Relaxed point defects in TaZn2N3 (Cmc21)

Each is one defect in a periodic cell, named by the atoms that it adds and removes. Nearby atoms may have rearranged, and its site needn't be the most stable one. Unless it was free, the lattice is the bulk crystal's, which may come from another functional.

One interstitial N atom (N37Ta12Zn24, charge -3), loosely relaxed in r2SCAN:
73
Lattice="-9.7974 0 0 -4.8987 -8.5997 0 0 0 10.7528" pbc="T T T"
Zn -12.979 -6.712 0.022
Ta -9.837 -6.656 0.038
Zn -8.104 -3.806 0.032
Ta -9.723 -0.992 0.011
Zn -6.531 -6.662 0.104
Zn -11.5 -3.849 0.067
N -4.909 -3.876 1.866
N -6.536 -0.91 1.919
N -9.823 -6.579 2.026
N -9.748 -0.867 1.989
N -3.319 -0.943 1.981
N -13.11 -6.697 2.055
N -6.431 -6.692 2.114
N -11.377 -3.857 2.092
N -8.23 -3.831 2.067
Ta -4.963 -1.931 2.39
Zn -8.105 -7.679 2.638
Zn -1.7 -1.915 2.601
Zn -11.474 -7.688 2.713
Ta -4.859 -7.616 2.687
Zn -3.241 -4.792 2.743
Ta -9.792 -4.727 2.725
Zn -8.06 -1.93 2.717
Zn -6.554 -4.767 2.791
N -5.239 -2.129 4.22
N -1.451 -1.832 4.61
N -4.836 -7.679 4.666
N -11.322 -7.629 4.729
N -8.177 -7.553 4.698
N -9.755 -4.851 4.683
N -8.207 -1.87 4.727
N -3.314 -4.777 4.757
N -6.458 -4.693 4.793
Zn -3.174 -0.827 5.081
Ta -9.772 -6.691 5.347
Zn -6.479 -0.981 5.335
Ta -9.748 -0.949 5.341
Zn -12.953 -6.648 5.416
Zn -6.531 -6.572 5.398
Zn -8.088 -3.772 5.398
Ta -4.811 -3.761 5.453
Zn -11.756 -3.506 5.564
N -3.765 -2.197 6.211
N -9.769 -6.616 7.335
N -9.76 -0.926 7.339
N -13.093 -6.78 7.434
N -6.441 -6.749 7.413
N -8.233 -3.828 7.435
N -6.348 -0.991 7.365
N -4.948 -3.972 7.493
N -11.343 -3.839 7.492
Ta -4.681 -1.923 7.895
Ta -4.881 -7.663 8.037
Zn -11.426 -7.736 8.067
Zn -3.216 -4.862 8.093
Ta -9.774 -4.755 8.053
Zn -6.605 -4.844 8.094
Zn -7.981 -1.938 8.059
Zn -8.086 -7.535 8.211
Zn -1.588 -1.941 8.194
N -3.174 -0.833 8.37
N -4.889 -7.733 10.018
N -9.794 -4.823 10.033
N -11.329 -7.647 10.087
N -6.539 -4.837 10.11
N -3.268 -4.842 10.105
N -4.953 -2.128 10.105
N -8.198 -1.921 10.075
N -8.234 -7.472 10.299
N -1.441 -1.973 10.28
Zn -3.226 -0.931 10.544
Ta -4.914 -3.963 10.656
Zn -6.53 -0.967 10.661

One interstitial N atom (N37Ta12Zn24, charge +2, atomic moments summing to 0.7 μB), loosely relaxed in r2SCAN:
73
Lattice="-9.7974 0 0 -4.8987 -8.5997 0 0 0 10.7528" pbc="T T T"
Zn -6.587 -6.662 0.01
Zn -11.475 -3.786 0.01
Zn -8.12 -3.799 0.026
Zn -6.604 -0.956 0.011
Zn -3.228 -0.933 0.028
N -12.911 -7.096 1.671
N -9.831 -6.606 1.947
N -11.331 -3.774 2.036
N -4.918 -3.752 1.978
N -6.509 -1.003 2.044
N -9.853 -0.882 1.971
N -6.516 -6.731 2.071
N -8.229 -3.846 2.058
N -3.374 -0.961 2.062
N -3.542 -6.205 2.353
Zn -8.18 -7.674 2.73
Ta -5.027 -7.663 2.713
Ta -9.797 -4.739 2.669
Zn -8.152 -1.949 2.718
Ta -4.924 -1.896 2.674
Zn -1.708 -1.885 2.721
Zn -11.156 -7.832 2.805
Zn -6.604 -4.785 2.755
Zn -3.158 -4.323 2.912
N -4.974 -7.723 4.649
N -9.811 -4.841 4.646
N -11.419 -7.616 4.74
N -8.272 -7.614 4.743
N -4.931 -1.965 4.651
N -8.272 -1.896 4.734
N -1.603 -1.9 4.742
N -6.48 -4.764 4.762
N -3.341 -4.71 4.83
Ta -9.833 -6.697 5.359
Zn -13.035 -6.629 5.413
Zn -6.647 -6.64 5.445
Zn -8.13 -3.794 5.415
Ta -4.949 -3.813 5.387
Ta -9.837 -1.001 5.364
Zn -6.641 -0.933 5.412
Zn -3.237 -0.924 5.415
Zn -11.466 -3.77 5.465
N -9.811 -6.608 7.331
N -9.833 -0.895 7.339
N -13.159 -6.697 7.446
N -6.497 -6.698 7.446
N -8.253 -3.827 7.436
N -4.949 -3.737 7.365
N -6.493 -0.989 7.418
N -3.362 -0.963 7.434
N -11.377 -3.829 7.463
Zn -11.464 -7.687 8.003
Ta -4.936 -7.63 8.02
Zn -8.128 -7.674 8.094
Zn -6.625 -4.794 8.106
Zn -3.252 -4.756 8.05
Ta -9.805 -4.747 8.052
Zn -8.129 -1.937 8.094
Ta -4.921 -1.873 8.06
Zn -1.726 -1.928 8.093
N -11.309 -7.69 10.044
N -4.899 -7.706 10.017
N -9.796 -4.856 10.037
N -4.905 -1.988 10.047
N -8.22 -7.623 10.128
N -6.467 -4.767 10.142
N -3.329 -4.748 10.118
N -8.262 -1.897 10.128
N -1.583 -1.886 10.118
Zn -12.955 -6.68 10.232
Ta -9.797 -6.721 10.704
Ta -4.906 -3.849 10.731
Ta -9.825 -0.979 10.725

One interstitial N atom (N37Ta12Zn24, charge -2, atomic moments summing to 0.8 μB), loosely relaxed in r2SCAN:
73
Lattice="-9.7974 0 0 -4.8987 -8.5997 0 0 0 10.7528" pbc="T T T"
Zn -12.984 -6.701 0.024
Ta -9.809 -6.697 0.009
Zn -8.101 -3.81 0.045
Ta -9.74 -0.989 0.002
Zn -6.548 -6.671 0.086
Zn -11.493 -3.856 0.057
N -4.899 -3.852 1.876
N -6.518 -0.92 1.939
N -9.806 -6.596 1.992
N -9.748 -0.866 1.977
N -3.302 -0.942 2.021
N -13.104 -6.69 2.056
N -6.423 -6.682 2.098
N -11.366 -3.863 2.079
N -8.22 -3.833 2.076
Ta -4.946 -1.922 2.427
Zn -8.09 -7.659 2.646
Zn -1.672 -1.932 2.617
Zn -11.47 -7.682 2.707
Ta -4.856 -7.611 2.679
Zn -3.233 -4.79 2.748
Ta -9.784 -4.742 2.706
Zn -8.065 -1.929 2.717
Zn -6.544 -4.767 2.788
N -5.175 -2.074 4.277
N -1.453 -1.845 4.622
N -4.837 -7.675 4.659
N -11.323 -7.617 4.726
N -8.171 -7.533 4.692
N -9.765 -4.838 4.675
N -8.204 -1.87 4.728
N -6.416 -4.678 4.8
N -3.315 -4.736 4.77
Zn -3.162 -0.821 5.051
Ta -9.771 -6.688 5.343
Ta -9.749 -0.947 5.337
Zn -12.958 -6.629 5.406
Zn -6.519 -6.568 5.399
Zn -8.076 -3.773 5.397
Zn -6.504 -0.953 5.353
Ta -4.81 -3.718 5.457
Zn -11.639 -3.583 5.518
N -3.786 -2.074 6.295
N -9.772 -6.636 7.333
N -9.779 -0.922 7.336
N -13.101 -6.765 7.425
N -6.447 -6.748 7.416
N -8.246 -3.843 7.432
N -6.422 -1.002 7.392
N -4.981 -3.957 7.491
N -11.351 -3.864 7.481
Ta -4.814 -1.969 7.939
Ta -4.881 -7.656 8.033
Zn -11.443 -7.727 8.066
Zn -6.628 -4.859 8.103
Zn -3.227 -4.855 8.088
Ta -9.779 -4.777 8.052
Zn -8.054 -1.948 8.067
Zn -8.093 -7.573 8.168
Zn -1.577 -1.982 8.19
N -3.184 -0.889 8.195
N -4.885 -7.732 10.017
N -9.781 -4.85 10.036
N -11.334 -7.643 10.093
N -6.52 -4.826 10.122
N -3.288 -4.827 10.107
N -4.902 -2.072 10.095
N -8.207 -1.923 10.092
N -8.216 -7.574 10.233
N -1.478 -1.962 10.254
Ta -4.908 -3.93 10.669
Zn -6.542 -0.962 10.685
Zn -3.208 -0.963 10.683

One interstitial Zn atom (N36Ta12Zn25, charge +1, atomic moments summing to 0.7 μB), loosely relaxed in r2SCAN:
73
Lattice="-9.7974 0 0 -4.8987 -8.5997 0 0 0 10.7528" pbc="T T T"
Zn -8.057 -3.773 0.009
Ta -9.781 -0.959 0.015
Zn -6.607 -0.872 0.004
Zn -3.223 -0.84 0.078
Zn -11.29 -3.946 0.291
N -9.781 -6.592 1.938
N -4.875 -3.709 1.881
N -13.084 -6.654 1.992
N -6.434 -6.657 1.988
N -8.213 -3.816 2.032
N -6.456 -0.922 2.021
N -9.757 -0.842 2.011
N -3.308 -0.909 2.095
N -11.332 -3.823 2.229
Ta -4.858 -7.548 2.609
Zn -6.545 -4.764 2.649
Ta -4.893 -1.85 2.602
Zn -11.456 -7.633 2.691
Zn -8.071 -7.594 2.671
Ta -9.729 -4.76 2.704
Zn -3.247 -4.784 2.699
Zn -8.064 -1.924 2.675
Zn -1.661 -1.874 2.7
N -4.866 -7.641 4.584
N -4.922 -1.953 4.578
N -11.33 -7.614 4.72
N -8.202 -7.536 4.689
N -9.763 -4.827 4.686
N -3.358 -4.763 4.722
N -6.481 -4.744 4.68
N -8.184 -1.886 4.694
N -1.561 -1.862 4.823
Ta -9.72 -0.913 5.234
Zn -3.326 -0.841 5.201
Zn -12.983 -6.66 5.346
Zn -11.489 -3.849 5.256
Ta -4.935 -3.815 5.285
Ta -9.782 -6.695 5.357
Zn -6.553 -6.623 5.377
Zn -8.088 -3.766 5.395
Zn -6.565 -0.908 5.397
Zn -1.709 -1.808 7.108
N -9.746 -0.874 7.22
N -9.799 -6.592 7.345
N -4.963 -3.746 7.251
N -3.414 -0.849 7.281
N -13.115 -6.763 7.378
N -6.435 -6.697 7.401
N -11.404 -3.834 7.397
N -8.248 -3.831 7.415
N -6.487 -1.005 7.42
Zn -3.367 -4.904 7.904
Ta -4.889 -7.645 8.006
Ta -9.796 -4.738 8.029
Ta -4.858 -1.871 8.02
Zn -11.461 -7.697 8.071
Zn -8.094 -7.626 8.075
Zn -6.59 -4.791 8.055
Zn -8.121 -1.937 8.089
Zn -2.506 -2.945 9.065
N -4.879 -7.717 9.992
N -9.742 -4.828 10.017
N -4.94 -1.859 10.043
N -11.336 -7.588 10.081
N -8.188 -7.589 10.091
N -6.407 -4.714 10.073
N -3.225 -4.699 10.092
N -8.244 -1.878 10.112
N -1.553 -1.945 10.383
Ta -4.854 -3.768 10.65
Ta -9.77 -6.697 10.706
Zn -12.979 -6.641 10.723
Zn -6.539 -6.613 10.725

One interstitial Ta atom (N36Ta13Zn24, charge +5), loosely relaxed in r2SCAN:
73
Lattice="-9.7974 0 0 -4.8987 -8.5997 0 0 0 10.7528" pbc="T T T"
Zn -6.558 -6.699 0.016
Zn -8.068 -3.771 0.015
Zn -12.98 -6.738 0.064
Ta -9.704 -0.916 0.07
Zn -6.61 -0.896 0.075
Zn -3.271 -0.897 0.082
N -9.771 -6.665 1.885
N -6.4 -6.724 2.033
N -8.161 -3.809 2.026
N -4.942 -3.791 1.981
N -13.086 -6.74 2.108
N -9.745 -0.871 2.062
N -6.511 -0.95 2.081
N -11.329 -3.851 2.166
Zn -1.661 -1.879 2.226
N -3.367 -0.937 2.2
Zn -3.262 -4.835 2.256
Zn -8.083 -7.558 2.622
Ta -9.654 -4.817 2.564
Ta -4.982 -1.908 2.624
Zn -11.428 -7.658 2.744
Ta -4.862 -7.608 2.744
Zn -6.582 -4.851 2.697
Zn -8.108 -1.946 2.78
Zn -11.48 -3.904 4.225
N -9.746 -4.852 4.549
N -4.984 -1.968 4.622
Zn -3.272 -0.82 4.586
N -4.886 -7.723 4.744
N -8.245 -7.54 4.697
N -6.594 -4.839 4.721
N -11.382 -7.556 4.768
N -8.271 -1.876 4.811
N -1.685 -1.996 4.977
N -3.354 -4.481 5.072
Ta -5.151 -3.805 5.327
Ta -9.806 -6.672 5.356
Zn -6.592 -6.7 5.428
Zn -8.198 -3.8 5.411
Ta -9.813 -0.976 5.419
Zn -6.63 -0.84 5.424
Zn -13.003 -6.574 5.451
Ta -2.725 -2.861 6.447
N -4.719 -3.558 7.297
N -6.447 -6.749 7.428
N -9.765 -6.583 7.366
N -9.739 -0.886 7.388
N -6.449 -0.934 7.431
N -13.103 -6.651 7.452
N -8.208 -3.837 7.455
N -3.204 -1.18 7.475
N -11.386 -3.731 7.66
Zn -8.083 -7.707 8.049
Zn -11.471 -7.632 8.092
Ta -4.85 -7.604 8.059
Ta -9.744 -4.755 8.082
Zn -8.059 -1.932 8.131
Zn -6.714 -4.947 8.162
Ta -4.941 -1.804 8.172
Zn -3.298 -4.934 8.336
Zn -1.444 -1.683 8.485
N -4.858 -7.699 10.031
N -9.741 -4.847 10.04
N -8.198 -7.677 10.062
N -11.355 -7.644 10.1
N -6.461 -4.791 10.099
N -4.919 -1.971 10.133
N -8.218 -1.882 10.138
N -3.314 -4.771 10.281
N -1.537 -1.873 10.406
Ta -9.774 -6.755 10.667
Zn -11.419 -3.836 10.733
Ta -4.947 -3.854 10.751

One interstitial Ta atom (N36Ta13Zn24, charge +4, atomic moments summing to 0.7 μB), loosely relaxed in r2SCAN:
73
Lattice="-9.7974 0 0 -4.8987 -8.5997 0 0 0 10.7528" pbc="T T T"
Zn -6.554 -6.682 0.015
Ta -4.922 -3.866 0.02
Zn -11.445 -3.843 0.027
Zn -8.069 -3.771 0.012
Zn -12.98 -6.703 0.082
Ta -9.712 -0.92 0.06
Zn -6.604 -0.894 0.074
Zn -3.251 -0.893 0.072
N -9.789 -6.672 1.881
N -6.411 -6.722 2.034
N -8.18 -3.813 2.024
N -4.949 -3.795 2.001
N -13.107 -6.734 2.102
N -6.521 -0.955 2.084
N -9.758 -0.882 2.051
N -11.346 -3.873 2.166
N -3.364 -0.936 2.184
Zn -1.666 -1.905 2.27
Zn -8.097 -7.555 2.61
Ta -9.679 -4.823 2.559
Zn -3.314 -4.847 2.584
Ta -4.979 -1.909 2.613
Zn -11.45 -7.661 2.736
Ta -4.874 -7.62 2.734
Zn -6.604 -4.852 2.701
Zn -8.119 -1.951 2.781
Zn -11.412 -3.859 4.325
N -9.731 -4.861 4.55
N -4.957 -1.986 4.612
Zn -3.281 -0.801 4.568
N -4.904 -7.737 4.731
N -8.238 -7.524 4.689
N -6.598 -4.832 4.728
N -11.361 -7.593 4.761
N -3.359 -4.632 4.8
N -8.289 -1.879 4.809
N -1.704 -1.963 4.944
Ta -5.069 -3.86 5.267
Ta -9.805 -6.679 5.361
Zn -6.59 -6.689 5.44
Zn -12.995 -6.614 5.411
Zn -8.178 -3.798 5.424
Ta -9.837 -0.979 5.43
Zn -6.621 -0.881 5.427
Ta -2.801 -2.778 6.5
N -4.711 -3.574 7.235
N -13.087 -6.668 7.418
N -6.428 -6.709 7.436
N -9.762 -6.575 7.367
N -9.724 -0.865 7.399
N -6.435 -0.939 7.435
N -8.22 -3.824 7.462
N -3.202 -1.09 7.526
N -11.414 -3.755 7.618
Zn -8.06 -7.686 8.068
Zn -11.457 -7.642 8.088
Ta -4.841 -7.587 8.062
Zn -6.676 -4.887 8.148
Ta -9.764 -4.741 8.076
Zn -8.048 -1.925 8.137
Ta -4.946 -1.835 8.19
Zn -3.255 -4.945 8.296
Zn -1.438 -1.674 8.458
N -4.855 -7.693 10.036
N -9.751 -4.839 10.035
N -8.196 -7.658 10.083
N -11.363 -7.64 10.101
N -6.453 -4.777 10.105
N -8.215 -1.88 10.144
N -3.312 -4.77 10.232
N -4.904 -1.978 10.165
N -1.533 -1.883 10.38
Ta -9.782 -6.743 10.663

N in place of one Zn atom (N37Ta12Zn23, charge +1), loosely relaxed in r2SCAN:
72
Lattice="-9.7974 0 0 -4.8987 -8.5997 0 0 0 10.7528" pbc="T T T"
Zn -8.033 -3.739 0.033
Zn -3.252 -0.967 0.028
Ta -9.835 -6.614 0.052
N -12.841 -6.531 0.104
Zn -11.424 -3.844 0.079
Zn -6.708 -0.839 0.058
N -13.002 -6.641 1.584
N -4.893 -3.781 1.92
N -6.434 -6.724 2.021
N -9.729 -6.563 2.01
N -6.441 -0.923 2.04
N -9.812 -0.826 1.951
N -11.305 -3.827 2.101
N -8.177 -3.79 2.064
N -3.333 -0.97 2.065
Ta -4.798 -7.55 2.493
Ta -4.895 -1.902 2.636
Zn -11.42 -7.621 2.679
Zn -6.564 -4.808 2.718
Zn -3.148 -4.812 2.682
Ta -9.726 -4.706 2.719
Zn -8.085 -1.893 2.724
Zn -1.684 -1.918 2.724
Zn -8.064 -7.69 2.751
N -4.837 -7.662 4.488
N -4.899 -1.995 4.626
N -11.366 -7.6 4.702
N -9.761 -4.838 4.699
N -3.324 -4.759 4.691
N -6.435 -4.749 4.744
N -8.213 -1.865 4.745
N -1.561 -1.89 4.736
N -8.233 -7.616 4.762
Ta -9.797 -0.922 5.274
Zn -13.025 -6.663 5.405
Ta -9.806 -6.705 5.376
Zn -6.559 -6.662 5.365
Zn -11.474 -3.784 5.415
Zn -8.08 -3.764 5.411
Ta -4.877 -3.846 5.365
Zn -6.57 -0.894 5.433
Zn -3.215 -0.932 5.412
N -9.834 -0.898 7.254
N -13.189 -6.728 7.436
N -6.523 -6.719 7.398
N -9.858 -6.623 7.374
N -8.223 -3.837 7.436
N -4.868 -3.779 7.381
N -3.352 -0.996 7.449
N -11.379 -3.875 7.463
N -6.459 -0.934 7.494
Ta -4.978 -7.665 8.022
Zn -8.164 -7.685 8.082
Zn -11.572 -7.631 8.146
Zn -3.181 -4.9 8.128
Ta -9.779 -4.753 8.058
Zn -6.578 -4.82 8.079
Zn -1.698 -1.956 8.082
Zn -8.134 -1.921 8.061
Ta -4.901 -1.913 8.082
N -5.203 -7.882 9.936
N -8.409 -7.667 10.117
N -9.722 -4.808 10.055
N -4.885 -2.091 10.067
N -1.646 -2.001 10.127
N -8.249 -1.858 10.085
N -6.416 -4.805 10.151
N -11.65 -7.293 10.334
N -3.169 -5.15 10.373
Zn -6.666 -6.728 10.744
Ta -4.819 -3.975 10.731
Ta -9.883 -1.025 10.705

N in place of one Zn atom (N37Ta12Zn23, charge +3), loosely relaxed in r2SCAN:
72
Lattice="-9.7974 0 0 -4.8987 -8.5997 0 0 0 10.7528" pbc="T T T"
Ta -9.832 -6.658 0.047
Zn -6.648 -6.748 0.002
Ta -4.871 -3.982 0.02
Zn -8.079 -3.785 0.032
Zn -3.241 -0.972 0.048
Zn -11.283 -3.751 0.088
Zn -6.615 -1.207 0.112
N -12.633 -6.339 0.323
N -12.983 -6.582 1.661
N -4.951 -3.783 1.941
N -9.812 -0.83 1.946
N -6.449 -6.737 2.031
N -9.707 -6.571 1.985
N -6.459 -0.945 2.048
N -11.341 -3.833 2.062
N -8.204 -3.797 2.058
N -3.343 -0.982 2.068
Ta -4.833 -7.567 2.511
Zn -11.385 -7.665 2.677
Zn -6.614 -4.828 2.748
Ta -9.749 -4.713 2.701
Zn -3.19 -4.707 2.728
Ta -4.9 -1.901 2.662
Zn -1.69 -1.912 2.726
Zn -8.071 -7.707 2.763
Zn -8.113 -1.912 2.751
N -4.87 -7.664 4.473
N -4.905 -1.985 4.637
N -11.365 -7.601 4.685
N -9.773 -4.832 4.673
N -3.337 -4.743 4.705
N -1.565 -1.881 4.733
N -8.227 -7.616 4.762
N -6.46 -4.752 4.754
N -8.234 -1.866 4.757
Zn -13.038 -6.661 5.332
Ta -9.796 -6.699 5.35
Ta -9.81 -0.92 5.289
Zn -6.57 -6.655 5.392
Zn -11.464 -3.766 5.389
Zn -8.103 -3.764 5.414
Ta -4.91 -3.838 5.36
Zn -6.577 -0.912 5.389
Zn -3.218 -0.929 5.417
N -9.829 -0.871 7.277
N -13.182 -6.711 7.39
N -6.504 -6.722 7.426
N -9.841 -6.63 7.353
N -11.348 -3.838 7.444
N -8.226 -3.847 7.443
N -4.884 -3.78 7.377
N -6.462 -0.971 7.464
N -3.359 -0.998 7.451
Zn -11.541 -7.655 7.825
Zn -3.176 -4.842 7.846
Ta -4.947 -7.645 8.047
Ta -9.777 -4.759 8.046
Zn -8.146 -1.927 8.044
Zn -8.142 -7.695 8.075
Zn -6.588 -4.822 8.081
Ta -4.899 -1.915 8.078
Zn -1.686 -1.927 8.07
N -5.079 -7.809 9.995
N -8.39 -7.675 10.113
N -9.74 -4.85 10.055
N -4.883 -2.11 10.078
N -1.626 -1.956 10.113
N -8.249 -1.89 10.073
N -6.437 -4.81 10.167
N -11.75 -7.146 10.483
N -3.269 -5.243 10.461
Ta -9.847 -0.996 10.702

N in place of one Zn atom (N37Ta12Zn23, charge -1), loosely relaxed in r2SCAN:
72
Lattice="-9.7974 0 0 -4.8987 -8.5997 0 0 0 10.7528" pbc="T T T"
Zn -11.573 -3.823 0.016
Zn -8.172 -3.814 0.001
Zn -3.302 -0.901 0.007
Ta -9.968 -6.614 0.109
Zn -6.702 -0.973 0.085
N -12.139 -6.544 0.408
N -12.833 -6.857 1.636
N -6.348 -6.72 2.017
N -11.319 -3.862 2.047
N -4.833 -3.78 2
N -9.801 -0.862 1.959
N -9.726 -6.609 2.093
N -8.198 -3.846 2.055
N -6.44 -1.047 2.096
N -3.309 -0.957 2.061
Ta -4.706 -7.589 2.474
Zn -3.146 -4.864 2.638
Zn -7.998 -7.675 2.73
Zn -6.541 -4.818 2.69
Ta -9.752 -4.743 2.724
Zn -8.104 -1.961 2.731
Ta -4.842 -1.919 2.684
Zn -1.675 -1.941 2.694
Zn -11.37 -7.76 2.797
N -4.793 -7.688 4.493
N -9.771 -4.853 4.704
N -6.461 -4.775 4.719
N -3.306 -4.798 4.676
N -4.871 -1.989 4.667
N -1.553 -1.886 4.719
N -11.331 -7.654 4.787
N -8.191 -7.632 4.762
N -8.218 -1.897 4.754
Ta -4.887 -3.87 5.312
Ta -9.788 -0.93 5.284
Zn -12.995 -6.679 5.418
Ta -9.771 -6.727 5.382
Zn -6.522 -6.681 5.37
Zn -11.48 -3.788 5.377
Zn -8.089 -3.799 5.418
Zn -3.193 -0.933 5.444
Zn -6.572 -0.944 5.456
N -4.957 -3.746 7.271
N -9.828 -0.872 7.265
N -13.163 -6.697 7.439
N -6.507 -6.723 7.405
N -9.852 -6.638 7.362
N -11.371 -3.835 7.387
N -8.247 -3.839 7.427
N -3.367 -0.968 7.468
N -6.483 -0.943 7.478
Ta -4.942 -7.631 8.047
Ta -9.819 -4.755 8.03
Zn -6.594 -4.813 8.083
Zn -3.233 -4.81 8.053
Zn -8.148 -1.935 8.081
Ta -4.929 -1.905 8.07
Zn -1.713 -1.948 8.093
Zn -8.161 -7.662 8.159
Zn -11.58 -7.648 8.205
N -3.462 -4.378 9.926
N -5.105 -7.796 9.972
N -9.861 -4.817 10.003
N -5.056 -1.896 10.046
N -6.536 -4.776 10.092
N -8.316 -1.914 10.09
N -1.656 -1.898 10.123
N -8.424 -7.595 10.173
N -11.575 -7.65 10.323
Zn -6.675 -6.672 10.738
Ta -4.991 -3.794 10.727
Ta -9.884 -0.983 10.701

N in place of one Zn atom (N37Ta12Zn23, charge -3), loosely relaxed in r2SCAN:
72
Lattice="-9.7974 0 0 -4.8987 -8.5997 0 0 0 10.7528" pbc="T T T"
Zn -6.507 -6.642 0.01
Zn -11.443 -3.758 0.025
Zn -6.601 -0.854 0.027
N -13.638 -6.981 1.075
N -9.797 -6.63 1.967
N -8.227 -3.835 2.023
N -4.861 -3.773 1.995
N -9.888 -0.968 1.997
N -3.355 -0.986 2.027
N -6.602 -6.687 2.055
N -11.341 -3.848 2.055
N -6.473 -1.003 2.054
N -12.972 -6.683 2.359
Ta -4.948 -7.609 2.49
Ta -9.779 -4.77 2.646
Zn -8.157 -7.696 2.707
Zn -6.578 -4.801 2.68
Zn -1.707 -1.953 2.695
Zn -8.156 -1.925 2.671
Ta -4.895 -1.908 2.656
Zn -11.385 -7.72 2.759
Zn -3.18 -4.769 2.756
N -4.871 -7.733 4.649
N -9.774 -4.844 4.633
N -4.88 -1.974 4.644
N -8.233 -7.655 4.741
N -6.458 -4.759 4.716
N -8.203 -1.909 4.702
N -1.597 -1.909 4.722
N -11.326 -7.651 4.798
N -3.314 -4.746 4.797
Zn -6.544 -6.689 5.308
Ta -4.9 -3.837 5.344
Ta -9.798 -0.983 5.275
Zn -13.032 -6.697 5.361
Ta -9.777 -6.707 5.357
Zn -11.466 -3.784 5.413
Zn -8.097 -3.792 5.392
Zn -6.583 -0.947 5.407
Zn -3.208 -0.943 5.431
N -9.803 -0.938 7.245
N -6.501 -6.675 7.324
N -9.77 -6.603 7.323
N -4.912 -3.739 7.311
N -13.103 -6.697 7.402
N -11.332 -3.826 7.42
N -8.211 -3.818 7.413
N -6.448 -0.989 7.42
N -3.322 -0.979 7.46
Ta -4.931 -7.638 7.895
Ta -9.771 -4.745 8.027
Zn -11.516 -7.664 8.111
Zn -8.083 -7.659 8.105
Zn -3.172 -4.855 8.096
Zn -6.568 -4.815 8.073
Zn -8.119 -1.917 8.085
Ta -4.892 -1.899 8.076
Zn -1.655 -1.932 8.139
N -5.176 -7.801 9.751
N -11.174 -7.689 10.03
N -9.764 -4.8 9.995
N -3.292 -4.468 9.995
N -4.937 -1.954 10.049
N -8.185 -7.588 10.107
N -6.446 -4.743 10.072
N -8.221 -1.845 10.101
N -1.502 -1.848 10.155
Ta -9.787 -6.695 10.702
Ta -4.858 -3.851 10.726
Zn -8.082 -3.758 10.74
Ta -9.751 -0.854 10.737
Zn -3.187 -0.898 10.731

N in place of one Zn atom (N37Ta12Zn23, charge +2, atomic moments summing to 0.8 μB), loosely relaxed in r2SCAN:
72
Lattice="-9.7974 0 0 -4.8987 -8.5997 0 0 0 10.7528" pbc="T T T"
Ta -9.837 -6.636 0.043
Zn -8.057 -3.763 0.034
Zn -3.252 -0.97 0.037
Zn -11.386 -3.81 0.07
Zn -6.67 -0.997 0.079
N -12.659 -6.418 0.24
N -12.98 -6.63 1.619
N -4.912 -3.79 1.923
N -9.811 -0.838 1.943
N -6.44 -6.739 2.022
N -9.722 -6.573 1.992
N -6.447 -0.939 2.047
N -11.32 -3.834 2.079
N -8.187 -3.8 2.063
N -3.337 -0.979 2.066
Ta -4.817 -7.57 2.494
Ta -4.894 -1.907 2.645
Zn -11.39 -7.654 2.689
Zn -6.579 -4.822 2.724
Zn -3.166 -4.759 2.709
Ta -9.737 -4.716 2.709
Zn -8.095 -1.908 2.739
Zn -1.685 -1.921 2.72
Zn -8.069 -7.701 2.757
N -4.848 -7.661 4.473
N -4.906 -1.991 4.628
N -11.367 -7.601 4.698
N -9.771 -4.836 4.687
N -6.447 -4.751 4.744
N -3.333 -4.752 4.701
N -1.564 -1.882 4.732
N -8.234 -7.612 4.763
N -8.224 -1.865 4.752
Ta -9.804 -0.918 5.277
Zn -13.031 -6.663 5.372
Ta -9.807 -6.701 5.368
Zn -6.565 -6.657 5.378
Zn -11.47 -3.772 5.4
Zn -8.092 -3.766 5.408
Ta -4.895 -3.841 5.363
Zn -6.576 -0.9 5.42
Zn -3.219 -0.929 5.412
N -9.834 -0.877 7.263
N -13.193 -6.714 7.414
N -6.519 -6.721 7.415
N -9.861 -6.622 7.371
N -8.224 -3.838 7.436
N -4.878 -3.775 7.382
N -3.361 -0.993 7.449
N -11.366 -3.848 7.454
N -6.466 -0.936 7.49
Ta -4.965 -7.65 8.042
Zn -11.567 -7.626 8.041
Zn -3.184 -4.86 7.971
Zn -8.162 -7.687 8.078
Zn -6.587 -4.82 8.081
Ta -9.78 -4.75 8.053
Zn -8.144 -1.92 8.053
Ta -4.907 -1.907 8.081
Zn -1.695 -1.931 8.074
N -5.106 -7.828 9.982
N -8.402 -7.67 10.116
N -9.736 -4.829 10.054
N -4.896 -2.098 10.075
N -1.64 -1.978 10.118
N -8.255 -1.88 10.08
N -6.427 -4.81 10.159
N -11.708 -7.262 10.382
N -3.191 -5.19 10.42
Zn -6.656 -6.741 10.744
Ta -4.841 -3.988 10.742
Ta -9.868 -1.013 10.696
